Relaxed point defects in Sc6Ni16Si7 (Fm-3m)

Each is one defect in a periodic cell, named by the atoms that it adds and removes. Nearby atoms may have rearranged, and its site needn't be the most stable one. Unless it was free, the lattice is the bulk crystal's, which may come from another functional.

One interstitial H atom (HNi32Sc12Si14, net moment 1.5 μB), relaxed in r2SCAN with the lattice free:
59
Lattice="-5.6696 0 5.6696 5.6696 0 5.6696 0 11.3471 0" pbc="T T T"
Ni -1.348 4.314 1.351
Ni -1.348 7.035 1.351
Ni -1.923 1.925 1.925
Ni -1.923 9.425 1.925
Sc 0.002 0.001 2.35
Si -2.832 0.001 2.835
Si 0.002 2.831 2.831
Si -2.832 5.675 2.835
Si 0.002 8.519 2.831
Sc 0.002 5.675 3.28
Ni -3.742 1.925 3.745
Ni -3.742 9.425 3.745
Ni -1.916 3.753 3.751
Ni 1.921 3.753 3.751
Ni -1.916 7.596 3.751
Ni 1.921 7.596 3.751
Ni -1.351 1.351 4.317
Ni 1.356 1.351 4.317
Ni -4.317 4.314 4.319
Ni -4.317 7.035 4.319
Ni -1.351 9.998 4.317
Ni 1.356 9.998 4.317
H -5.667 0.001 5.67
Sc -3.317 0.001 5.67
Si 0.002 0.001 5.67
Sc 3.322 0.001 5.67
Sc -5.667 2.349 5.67
Si -2.836 2.831 5.67
Si 2.841 2.831 5.67
Sc 0.002 3.283 5.67
Si -5.667 5.675 5.67
Sc -2.387 5.675 5.67
Sc 2.392 5.675 5.67
Sc 0.002 8.066 5.67
Si -2.836 8.519 5.67
Si 2.841 8.519 5.67
Sc -5.667 9 5.67
Ni -1.351 1.351 7.023
Ni 1.356 1.351 7.023
Ni -4.317 4.314 7.02
Ni -4.317 7.035 7.02
Ni -1.351 9.998 7.023
Ni 1.356 9.998 7.023
Ni -3.742 1.925 7.595
Ni -1.916 3.753 7.588
Ni 1.921 3.753 7.588
Ni -1.916 7.596 7.588
Ni 1.921 7.596 7.588
Ni -3.742 9.425 7.595
Sc 0.002 5.675 8.06
Si -2.832 0.001 8.505
Si 0.002 2.831 8.508
Si -2.832 5.675 8.505
Si 0.002 8.519 8.508
Sc 0.002 0.001 8.989
Ni -1.923 1.925 9.414
Ni -1.923 9.425 9.414
Ni -1.348 4.314 9.989
Ni -1.348 7.035 9.989
